Relaxed structures from a DFT study of interstitial H near the interface of SiO2 on Si(001) (model 2)

They can include metastable forms and reference structures, such as a clean host or a free molecule. Learned potentials proposed many of the starting structures, and made any amorphous part.

A periodic cell (H7O84Si167, net moment 1 μB), relaxed in r2SCAN:
258
Lattice="12.1738 0 0 0 12.1738 0 0.0833 -0.0539 29.9199" pbc="T T T"
Si 9.311 6.978 0.083
H 0.241 8.211 0.17
O 8.289 8.231 0.176
Si 7.075 10.872 0.419
Si 4.138 5.277 0.718
Si 0.955 0.407 0.807
H 3.539 1.236 1.071
Si 10.01 3.112 1.051
O 8.576 5.92 1.09
Si 11.337 7.769 1.078
Si 4.929 1.746 1.21
Si 0.023 4.114 1.201
O 3.961 6.813 1.184
O 2.041 11.405 1.16
Si 10.908 11.686 1.243
Si 7.527 8.863 1.492
H 6.363 7.991 1.839
O 2.978 9.081 1.945
Si 6.138 0.022 2.202
Si 8.699 4.716 2.207
Si 1.12 2.336 2.286
Si 9.884 1.216 2.439
Si 4.729 3.736 2.378
Si 10.963 9.665 2.437
Si 12.055 6.05 2.498
Si 3.498 7.635 2.514
Si 2.487 10.551 2.483
Si 6.72 4.285 3.534
Si 8.942 9.133 3.506
Si 7.913 0.658 3.617
Si 4.334 11.478 3.631
Si 2.937 2.995 3.686
Si 10.256 5.439 3.832
Si 1.759 6.648 3.758
Si 0.589 10.218 3.832
Si 11.619 1.812 3.855
Si 5.315 7.905 3.923
Si 3.65 1.15 4.984
Si 7.284 2.472 4.982
Si 6.073 6.023 5.036
Si 9.578 7.34 5.011
Si 8.447 10.945 4.955
Si 2.37 4.808 5.086
Si 12.178 12.103 5.124
Si 10.949 3.636 5.166
Si 1.17 8.429 5.188
Si 4.834 9.771 5.166
Si 1.851 0.552 6.424
Si 5.46 1.822 6.357
Si 9.082 3.017 6.429
Si 4.232 5.413 6.403
Si 7.84 6.684 6.436
Si 11.437 7.878 6.427
Si 6.691 10.363 6.43
Si 10.28 11.508 6.377
Si 0.584 4.25 6.505
Si 3.001 9.108 6.49
Si 6.074 0.011 7.758
Si 9.695 1.163 7.754
Si 1.213 2.378 7.79
Si 4.837 3.604 7.78
Si 8.48 4.85 7.786
Si 12.098 6.079 7.818
Si 3.633 7.259 7.777
Si 7.246 8.518 7.785
Si 10.89 9.718 7.783
Si 2.404 10.934 7.834
Si 7.891 0.578 9.133
Si 11.54 1.749 9.123
Si 6.66 4.23 9.147
Si 1.784 6.699 9.14
Si 5.429 7.904 9.148
Si 9.073 9.107 9.14
Si 4.258 11.562 9.134
Si 3.02 2.996 9.159
Si 10.292 5.44 9.174
Si 0.551 10.326 9.151
Si 3.632 1.173 10.528
Si 7.263 2.378 10.492
Si 10.914 3.574 10.476
Si 2.401 4.855 10.473
Si 6.067 6.084 10.489
Si 9.696 7.301 10.501
Si 1.183 8.521 10.523
Si 4.835 9.745 10.504
Si 8.491 10.932 10.507
Si 12.141 12.123 10.543
Si 9.091 2.946 11.836
Si 0.568 4.225 11.806
Si 4.238 5.466 11.826
Si 1.82 0.537 11.898
Si 5.455 1.776 11.887
Si 7.881 6.716 11.861
Si 11.509 7.919 11.871
Si 3.008 9.17 11.877
Si 6.662 10.353 11.857
Si 10.318 11.488 11.899
Si 8.475 4.815 13.104
Si 12.091 6.05 13.145
Si 9.675 1.121 13.235
Si 1.223 2.419 13.156
Si 4.872 3.644 13.189
Si 3.655 7.319 13.15
Si 7.322 8.583 13.23
Si 10.948 9.701 13.339
Si 6.005 12.111 13.28
Si 2.397 10.92 13.37
Si 1.771 6.719 14.39
Si 11.572 1.773 14.462
Si 3.055 3.018 14.516
Si 6.714 4.257 14.534
Si 10.242 5.411 14.482
Si 5.489 7.938 14.518
Si 7.836 0.504 14.62
Si 9.106 9.144 14.718
Si 0.567 10.321 14.783
Si 4.239 11.483 14.763
Si 2.514 4.963 15.702
Si 10.946 3.58 15.784
Si 6.323 6.185 15.829
Si 7.373 2.44 15.861
Si 9.373 7.095 15.891
Si 12.124 0.122 16.027
Si 3.646 1.264 15.978
Si 1.129 8.325 15.989
Si 4.838 9.55 16.12
Si 8.464 10.964 16.167
O 7.837 6.636 16.453
Si 0.582 4.461 16.958
Si 4.194 6.009 17.043
Si 5.547 1.978 17.209
Si 9.332 2.576 17.188
Si 11.459 7.265 17.151
Si 10.078 0.251 17.259
Si 3.191 8.207 17.293
Si 1.77 0.884 17.351
Si 6.73 9.929 17.545
O 12.093 5.827 17.616
O 5.276 3.301 18.119
O 6.059 0.833 18.235
H 2.133 11.919 18.231
Si 1.425 2.97 18.514
O 11.312 8.058 18.555
O 9.134 3.34 18.651
Si 4.227 4.38 18.718
O 3 8.536 18.896
Si 6.019 11.593 19.005
O 2.845 3.588 19.055
O 9.877 10.144 19.195
O 8.81 7.827 19.449
Si 7.255 8.367 19.355
Si 10.466 11.636 19.418
O 6.23 7.093 19.484
Si 10.219 8.625 19.577
O 4.51 11.389 19.574
O 0.42 2.878 19.785
O 12.037 11.652 19.871
O 4.824 4.929 20.118
Si 8.882 3.192 20.246
O 7.048 11.675 20.261
O 7.869 1.965 20.512
Si 2.939 8.352 20.505
H 7.015 9.177 20.572
O 9.628 0.061 20.672
Si 5.353 6.357 20.654
O 2.313 0.052 20.762
O 8.201 4.497 20.927
O 1.438 7.944 20.941
Si 3.646 11.303 20.933
Si 8.094 0.453 21.035
O 10.282 2.89 20.998
O 4.063 7.283 21.004
O 10.952 8.647 21.008
Si 11.869 2.726 21.212
O 3.256 9.765 21.205
Si 0.747 12.09 21.17
Si 12.199 7.906 21.73
O 0.136 1.28 21.785
O 11.749 6.357 21.794
O 6.295 6 21.933
O 4.559 11.791 22.163
O 0.148 3.829 22.285
Si 7.34 4.798 22.279
O 0.721 10.948 22.288
H 7.9 0.331 22.481
O 6.599 3.432 22.765
Si 12.059 5.272 22.938
O 0.129 8.616 23.194
O 8.306 5.249 23.502
Si 0.096 10.198 23.558
Si 4.627 0.01 23.722
O 1.215 5.772 23.685
O 10.769 10.781 23.75
O 4.989 1.576 23.77
O 10.872 5.297 24.02
Si 6.136 2.645 24.106
O 3.182 11.891 24.385
Si 9.457 4.771 24.541
O 5.747 11.341 24.51
O 9.57 3.153 24.603
O 8.26 10.674 24.716
O 7.356 1.835 24.818
O 1.01 10.479 24.874
O 3.327 5.297 24.985
O 5.754 6.338 25.012
O 6.456 8.856 24.978
Si 9.78 11.116 24.985
O 5.528 3.74 25.117
O 9.718 0.553 25.215
Si 1.735 5.438 25.163
Si 6.785 10.404 25.293
Si 8.875 1.926 25.388
Si 4.816 5.12 25.517
Si 2.442 10.964 25.474
O 1.08 4.013 25.613
Si 6.175 7.598 25.934
O 3.367 9.69 25.857
O 9.183 5.377 26.013
O 1.34 6.663 26.153
O 10.365 10.182 26.167
O 3.022 2.49 26.534
O 0.56 1.59 26.803
Si 1.49 2.941 26.763
O 7.492 7.24 26.814
O 4.955 7.929 26.942
O 6.701 10.627 26.913
O 2.237 11.764 26.862
O 8.828 2.309 26.957
O 4.755 5.195 27.134
H 3.736 2.658 27.16
Si 8.357 5.949 27.273
Si 3.799 8.999 27.267
O 12.086 8.539 27.475
Si 11.198 9.916 27.515
Si 0.991 0.254 27.645
Si 1.147 7.454 27.555
O 7.328 4.802 27.798
O 12.075 11.25 27.772
O 2.5 8.287 27.915
O 5.413 2.962 28.114
O 5.465 0.353 28.199
O 1.26 3.7 28.157
Si 5.782 4.546 28.184
O 4.466 10.084 28.281
Si 5.856 10.94 28.288
O 9.401 0.244 28.421
Si 8.912 1.786 28.468
O 9.379 6.354 28.471
O 0.931 6.291 28.683
O 10.084 9.869 28.703
Si 5.872 1.693 29.021
O 1.333 0.73 29.16
O 7.477 1.808 29.209
Si 1.34 4.823 29.294
O 9.857 2.749 29.357
Si 9.455 11.177 29.504
O 5.51 5.17 29.641
O 2.892 4.823 29.803

A periodic cell (H7O84Si167, net moment 1 μB), relaxed in r2SCAN:
258
Lattice="12.1738 0 0 0 12.1738 0 0.0833 -0.0539 29.9199" pbc="T T T"
H 0 8.276 0.061
Si 7.082 10.615 0.589
Si 4.137 5.28 0.688
Si 0.929 0.454 0.811
Si 9.975 3.158 1.022
Si 11.134 7.849 1.016
H 3.547 1.217 1.137
O 8.404 6.027 1.059
O 3.985 6.837 1.119
Si 12.159 4.154 1.188
O 2.017 11.455 1.161
Si 4.939 1.725 1.262
Si 10.877 11.758 1.266
O 2.969 9.126 1.88
Si 8.642 4.8 2.142
Si 6.157 12.154 2.232
Si 1.099 2.388 2.282
Si 7.18 8.915 2.3
Si 4.732 3.756 2.367
Si 12.001 6.14 2.415
Si 3.526 7.687 2.44
Si 10.927 9.728 2.443
Si 9.859 1.292 2.464
Si 2.484 10.584 2.465
Si 6.715 4.333 3.52
Si 7.912 0.685 3.645
Si 4.321 11.511 3.64
Si 2.927 3.043 3.67
Si 1.749 6.713 3.681
Si 5.47 8.065 3.686
Si 9.03 9.234 3.703
Si 10.233 5.503 3.78
Si 0.588 10.246 3.817
Si 11.614 1.858 3.862
Si 6.089 6.145 4.942
Si 3.646 1.2 4.972
Si 7.283 2.522 4.974
Si 2.356 4.877 5.038
Si 10.94 3.705 5.137
Si 9.623 7.365 5.069
Si 4.849 9.786 5.131
Si 8.491 11.051 5.067
Si 0.013 12.143 5.117
Si 1.182 8.461 5.166
Si 5.46 1.873 6.343
Si 4.244 5.506 6.328
Si 1.859 0.596 6.413
Si 9.088 3.071 6.417
Si 7.832 6.73 6.425
Si 6.683 10.407 6.435
Si 10.327 11.589 6.439
Si 0.584 4.308 6.477
Si 11.479 7.91 6.452
Si 3.021 9.138 6.463
Si 4.846 3.685 7.728
Si 6.072 0.062 7.752
Si 9.72 1.244 7.778
Si 1.218 2.433 7.766
Si 8.477 4.897 7.775
Si 12.123 6.113 7.832
Si 3.64 7.301 7.766
Si 7.255 8.563 7.782
Si 10.916 9.758 7.795
Si 2.425 10.97 7.809
Si 7.9 0.621 9.122
Si 11.564 1.815 9.133
Si 3.036 3.057 9.123
Si 6.661 4.272 9.131
Si 1.807 6.732 9.144
Si 5.438 7.942 9.14
Si 9.087 9.144 9.136
Si 0.582 10.364 9.147
Si 4.265 11.604 9.127
Si 10.297 5.482 9.165
Si 12.161 -0.009 10.531
Si 3.643 1.226 10.504
Si 7.266 2.418 10.479
Si 10.925 3.626 10.482
Si 2.42 4.89 10.473
Si 6.076 6.122 10.482
Si 9.706 7.338 10.498
Si 1.202 8.557 10.521
Si 4.847 9.783 10.495
Si 8.504 10.972 10.496
Si 9.098 2.979 11.827
Si 0.583 4.266 11.807
Si 4.256 5.495 11.826
Si 6.677 10.385 11.847
Si 1.838 0.58 11.885
Si 5.465 1.809 11.877
Si 7.891 6.745 11.857
Si 11.524 7.953 11.864
Si 3.026 9.202 11.873
Si 10.335 11.523 11.885
Si 1.233 2.452 13.149
Si 8.481 4.842 13.103
Si 12.105 6.087 13.143
Si 3.67 7.349 13.146
Si 9.687 1.15 13.224
Si 4.889 3.672 13.188
Si 7.334 8.614 13.224
Si 10.96 9.735 13.329
Si 6.019 12.14 13.27
Si 2.413 10.955 13.356
Si 1.787 6.748 14.387
Si 11.584 1.796 14.453
Si 3.068 3.043 14.507
Si 6.728 4.271 14.542
Si 10.254 5.436 14.474
Si 5.504 7.962 14.514
Si 7.853 0.523 14.614
Si 9.121 9.17 14.711
Si 0.584 10.348 14.77
Si 4.255 11.503 14.751
Si 2.527 4.986 15.693
Si 10.957 3.601 15.773
Si 6.338 6.206 15.825
Si 7.387 2.447 15.869
Si 9.387 7.118 15.882
Si 12.138 0.142 16.017
Si 3.659 1.281 15.961
Si 1.144 8.354 15.985
Si 4.85 9.57 16.116
Si 8.478 10.982 16.168
O 7.852 6.661 16.447
Si 0.595 4.48 16.945
Si 4.207 6.027 17.037
Si 11.473 7.285 17.14
Si 5.551 1.978 17.208
Si 9.354 2.588 17.184
Si 10.101 0.261 17.264
Si 1.788 0.899 17.336
Si 3.204 8.223 17.288
Si 6.74 9.939 17.547
O 12.108 5.847 17.602
O 5.279 3.315 18.094
H 2.152 11.947 18.234
O 6.015 0.834 18.258
Si 1.432 2.979 18.493
O 11.325 8.069 18.549
O 9.167 3.356 18.646
Si 4.232 4.388 18.704
O 3.016 8.534 18.894
O 2.848 3.6 19.043
Si 6.021 11.589 19.02
O 9.89 10.148 19.193
O 8.821 7.831 19.444
Si 7.264 8.367 19.359
Si 10.495 11.633 19.424
O 6.249 7.087 19.502
Si 10.23 8.628 19.573
O 4.53 11.35 19.622
O 0.42 2.857 19.755
O 12.065 11.627 19.887
O 4.839 4.916 20.106
Si 8.904 3.19 20.237
O 7.071 11.673 20.258
O 7.9 1.953 20.481
Si 2.939 8.32 20.498
H 7.028 9.181 20.574
O 9.657 0.055 20.68
Si 5.363 6.339 20.658
O 2.337 0.022 20.812
O 8.195 4.477 20.923
O 1.436 7.892 20.911
Si 8.12 0.449 21.028
O 10.3 2.9 21.002
O 4.068 7.259 21
O 10.964 8.642 21.004
Si 3.658 11.255 20.975
Si 11.89 2.718 21.193
O 3.229 9.725 21.224
Si 0.762 12.073 21.194
Si 12.204 7.878 21.714
O 0.151 1.275 21.776
O 11.732 6.337 21.781
O 6.287 5.957 21.944
O 0.201 3.822 22.25
O 4.58 11.685 22.222
Si 7.321 4.741 22.273
O 0.702 10.954 22.334
H 7.921 0.342 22.475
O 6.582 3.363 22.737
Si 12.055 5.247 22.915
O 0.162 8.58 23.178
O 8.281 5.155 23.512
Si 0.101 10.151 23.582
O 1.181 5.776 23.694
O 4.994 1.503 23.776
O 10.759 10.68 23.802
Si 4.633 12.11 23.774
O 10.85 5.218 23.973
Si 6.131 2.586 24.091
O 3.179 11.837 24.427
Si 9.456 4.67 24.517
O 9.588 3.056 24.6
O 5.736 11.29 24.612
O 7.353 1.796 24.823
O 8.24 10.602 24.759
O 1.015 10.411 24.904
O 3.292 5.242 24.968
O 5.704 6.289 25.008
O 6.444 8.788 25.021
Si 9.762 11.037 25.022
O 5.506 3.688 25.084
O 9.708 0.476 25.222
Si 1.706 5.416 25.163
Si 8.872 1.85 25.398
Si 6.778 10.329 25.367
Si 4.779 5.054 25.497
Si 2.437 10.913 25.516
O 1.037 3.996 25.61
O 3.38 9.655 25.917
O 9.193 5.257 25.995
Si 6.164 7.515 25.954
O 1.338 6.64 26.166
O 10.32 10.13 26.235
O 2.991 2.47 26.503
O 0.532 1.572 26.798
Si 1.462 2.923 26.754
O 7.487 7.101 26.798
O 2.202 11.727 26.893
O 8.828 2.202 26.975
O 4.967 7.861 26.992
O 6.717 10.51 26.995
O 4.718 5.099 27.114
H 3.696 2.588 27.152
Si 8.352 5.802 27.248
Si 3.812 8.939 27.314
O 12.1 8.535 27.483
Si 1.142 7.431 27.569
Si 11.187 9.891 27.564
Si 0.957 0.245 27.654
O 7.293 4.669 27.75
O 12.026 11.255 27.799
O 2.505 8.234 27.949
O 5.354 2.862 28.131
O 1.263 3.689 28.149
Si 5.747 4.444 28.157
O 5.563 0.235 28.327
O 4.478 10.001 28.353
Si 5.898 10.808 28.394
O 9.222 0.121 28.489
Si 8.88 1.708 28.499
O 9.389 6.142 28.457
O 0.9 6.28 28.696
O 10.107 9.806 28.788
Si 5.874 1.637 29.081
O 1.303 0.751 29.158
O 7.466 1.872 29.26
Si 1.323 4.81 29.29
O 9.896 2.633 29.355
O 8.046 8.074 29.524
O 5.499 5.137 29.593
H 7.153 7.711 29.58
Si 9.416 11.083 29.592
O 2.873 4.825 29.805
Si 9.203 6.954 29.879

A periodic cell (H7O84Si167, charge -1), relaxed in r2SCAN:
258
Lattice="12.1738 0 0 0 12.1738 0 0.0833 -0.0539 29.9199" pbc="T T T"
H 12.171 8.146 0.055
Si 9.052 6.97 0.212
Si 6.994 10.755 0.502
O 7.795 7.954 0.566
Si 4.091 5.244 0.673
Si 0.921 0.405 0.821
O 8.579 5.564 0.883
H 3.527 1.232 1.113
Si 10.045 3.029 1.104
O 3.816 6.788 1.064
Si 11.15 7.762 1.057
Si 4.914 1.757 1.22
Si 0.013 4.11 1.239
O 2.03 11.419 1.154
Si 10.892 11.648 1.262
Si 7.287 8.853 1.87
O 2.976 9.095 1.895
Si 6.149 0.047 2.206
Si 8.728 4.633 2.225
Si 1.124 2.334 2.299
Si 4.736 3.756 2.372
Si 3.52 7.641 2.429
Si 10.997 9.646 2.44
Si 9.908 1.158 2.484
Si 12.021 6.089 2.467
Si 2.5 10.558 2.466
H 9.186 7.525 2.609
Si 6.743 4.27 3.533
Si 5.586 7.993 3.479
Si 9.046 8.942 3.49
Si 7.937 0.615 3.648
Si 4.353 11.488 3.61
Si 2.954 2.999 3.679
Si 1.77 6.673 3.71
Si 10.251 5.484 3.837
Si 0.618 10.21 3.83
Si 11.642 1.802 3.88
Si 6.143 6.129 4.89
Si 8.537 10.88 4.937
Si 3.679 1.155 4.973
Si 7.314 2.455 4.974
Si 4.952 9.702 5.005
Si 10.969 3.658 5.144
Si 2.391 4.835 5.05
Si 9.685 7.337 5.146
Si 0.041 12.092 5.133
Si 1.212 8.424 5.184
Si 5.495 1.816 6.344
Si 4.301 5.475 6.3
Si 1.893 0.552 6.414
Si 9.116 3.015 6.418
Si 7.866 6.684 6.431
Si 3.111 9.086 6.395
Si 6.742 10.349 6.369
Si 10.314 11.512 6.384
Si 0.617 4.258 6.485
Si 11.529 7.873 6.505
Si 9.745 1.169 7.749
Si 4.888 3.648 7.71
Si 3.687 7.263 7.743
Si 6.108 12.159 7.72
Si 1.253 2.388 7.77
Si 8.499 4.846 7.771
Si 12.17 6.064 7.848
Si 7.281 8.527 7.765
Si 10.946 9.735 7.797
Si 2.49 10.91 7.772
Si 7.925 0.569 9.102
Si 11.585 1.766 9.114
Si 3.074 3.026 9.113
Si 6.69 4.228 9.131
Si 1.856 6.696 9.138
Si 5.471 7.91 9.132
Si 9.111 9.11 9.125
Si 0.63 10.331 9.122
Si 4.303 11.561 9.113
Si 10.322 5.443 9.157
Si 3.675 1.191 10.489
Si 7.291 2.369 10.467
Si 10.95 3.584 10.467
Si 2.459 4.858 10.469
Si 6.105 6.088 10.474
Si 9.731 7.305 10.488
Si 1.233 8.526 10.508
Si 4.873 9.748 10.492
Si 8.529 10.935 10.491
Si 0.029 12.13 10.515
Si 9.121 2.946 11.814
Si 0.608 4.239 11.791
Si 4.287 5.47 11.825
Si 6.7 10.358 11.845
Si 1.867 0.56 11.877
Si 5.489 1.777 11.871
Si 7.916 6.719 11.851
Si 11.55 7.928 11.852
Si 3.049 9.178 11.87
Si 10.367 11.495 11.871
Si 1.255 2.432 13.145
Si 8.506 4.813 13.092
Si 12.129 6.061 13.13
Si 3.694 7.326 13.143
Si 9.716 1.124 13.214
Si 4.912 3.645 13.181
Si 7.355 8.589 13.22
Si 10.983 9.711 13.322
Si 6.036 12.114 13.268
Si 2.434 10.937 13.352
Si 1.806 6.73 14.38
Si 11.602 1.786 14.454
Si 3.088 3.03 14.505
Si 6.748 4.258 14.531
Si 10.275 5.418 14.466
Si 5.522 7.949 14.515
Si 7.872 0.509 14.601
Si 9.14 9.154 14.706
Si 0.601 10.338 14.767
Si 4.27 11.492 14.755
Si 2.544 4.973 15.694
Si 10.973 3.592 15.78
Si 6.357 6.192 15.819
Si 7.402 2.436 15.856
Si 9.406 7.102 15.874
Si 12.15 0.134 16.02
Si 3.67 1.274 15.967
Si 1.162 8.34 15.975
Si 4.862 9.559 16.119
Si 8.49 10.974 16.158
O 7.872 6.644 16.444
Si 0.611 4.476 16.952
Si 4.223 6.023 17.033
Si 11.49 7.28 17.132
Si 5.568 1.98 17.202
Si 9.352 2.596 17.189
Si 10.1 0.268 17.251
Si 1.795 0.9 17.346
Si 3.212 8.215 17.294
Si 6.75 9.947 17.546
O 12.127 5.846 17.609
O 5.31 3.317 18.096
H 2.159 11.944 18.238
O 6.04 0.84 18.253
Si 1.454 2.987 18.511
O 11.338 8.079 18.535
O 9.133 3.368 18.65
Si 4.26 4.392 18.703
O 3.002 8.528 18.901
O 2.882 3.596 19.044
Si 6.023 11.598 19.019
O 9.889 10.154 19.186
Si 7.282 8.379 19.35
O 8.835 7.828 19.426
Si 10.475 11.647 19.408
O 6.251 7.112 19.495
Si 10.24 8.634 19.556
O 4.523 11.374 19.608
O 0.463 2.905 19.795
O 12.046 11.666 19.862
O 4.864 4.93 20.105
Si 8.895 3.205 20.248
O 7.052 11.689 20.274
O 7.881 1.976 20.504
Si 2.942 8.335 20.509
H 7.066 9.19 20.571
O 9.636 0.065 20.666
Si 5.375 6.359 20.655
O 2.316 0.026 20.79
Si 8.107 0.467 21.036
O 10.303 2.877 20.969
O 8.238 4.498 20.975
O 4.071 7.268 21.001
O 1.443 7.92 20.953
O 10.968 8.652 20.989
Si 3.651 11.282 20.962
Si 11.887 2.735 21.206
O 3.254 9.744 21.22
Si 0.743 12.088 21.175
Si 12.196 7.9 21.731
O 0.153 1.29 21.78
O 11.726 6.358 21.796
O 6.308 5.997 21.936
O 4.549 11.761 22.207
O 0.128 3.836 22.296
Si 7.338 4.789 22.308
O 0.658 10.949 22.291
H 7.921 0.355 22.484
O 6.588 3.415 22.753
Si 12.013 5.274 22.949
O 0.108 8.613 23.194
O 8.246 5.231 23.579
Si 12.218 10.194 23.565
O 1.153 5.778 23.716
Si 4.591 0.025 23.757
O 4.955 1.593 23.765
O 10.71 10.746 23.779
O 10.811 5.296 24.008
Si 6.114 2.649 24.106
O 3.136 11.915 24.405
Si 9.422 4.788 24.613
O 5.712 11.402 24.585
O 9.543 3.171 24.706
O 8.204 10.643 24.75
O 7.328 1.849 24.835
O 5.592 6.369 24.949
O 6.316 8.888 24.938
O 0.961 10.491 24.871
O 3.236 5.203 25.005
Si 9.724 11.094 25.018
O 5.505 3.76 25.094
O 9.665 0.537 25.221
Si 1.654 5.403 25.194
Si 6.722 10.402 25.329
Si 8.837 1.917 25.441
Si 4.742 5.108 25.505
Si 2.386 10.978 25.484
O 0.967 3.984 25.619
Si 6.048 7.612 25.877
O 3.312 9.706 25.86
O 9.198 5.449 26.072
O 1.292 6.634 26.184
O 10.304 10.174 26.21
O 2.915 2.483 26.565
O 7.388 7.251 26.699
O 0.458 1.551 26.81
Si 1.372 2.914 26.779
O 4.864 7.926 26.93
O 2.157 11.758 26.876
O 8.791 2.245 27.017
O 6.658 10.568 26.953
O 4.72 5.184 27.118
H 3.616 2.654 27.204
Si 8.279 6.032 27.278
Si 3.729 9.011 27.276
O 12.015 8.501 27.476
Si 1.093 7.434 27.586
Si 11.123 9.871 27.564
Si 0.906 0.227 27.67
O 7.29 4.827 27.752
O 12.008 11.206 27.827
O 2.425 8.309 27.919
O 5.411 2.943 28.085
O 5.477 0.331 28.22
O 1.116 3.679 28.16
Si 5.759 4.532 28.16
O 4.404 10.087 28.29
Si 5.82 10.906 28.335
O 9.284 0.161 28.484
Si 8.878 1.729 28.535
O 9.155 6.595 28.51
O 0.934 6.267 28.711
O 9.997 9.796 28.746
Si 5.849 1.689 29.033
O 1.275 0.73 29.165
O 7.446 1.829 29.269
Si 1.302 4.782 29.31
O 9.87 2.654 29.409
O 5.479 5.151 29.615
Si 9.375 11.097 29.577
O 2.881 4.699 29.74
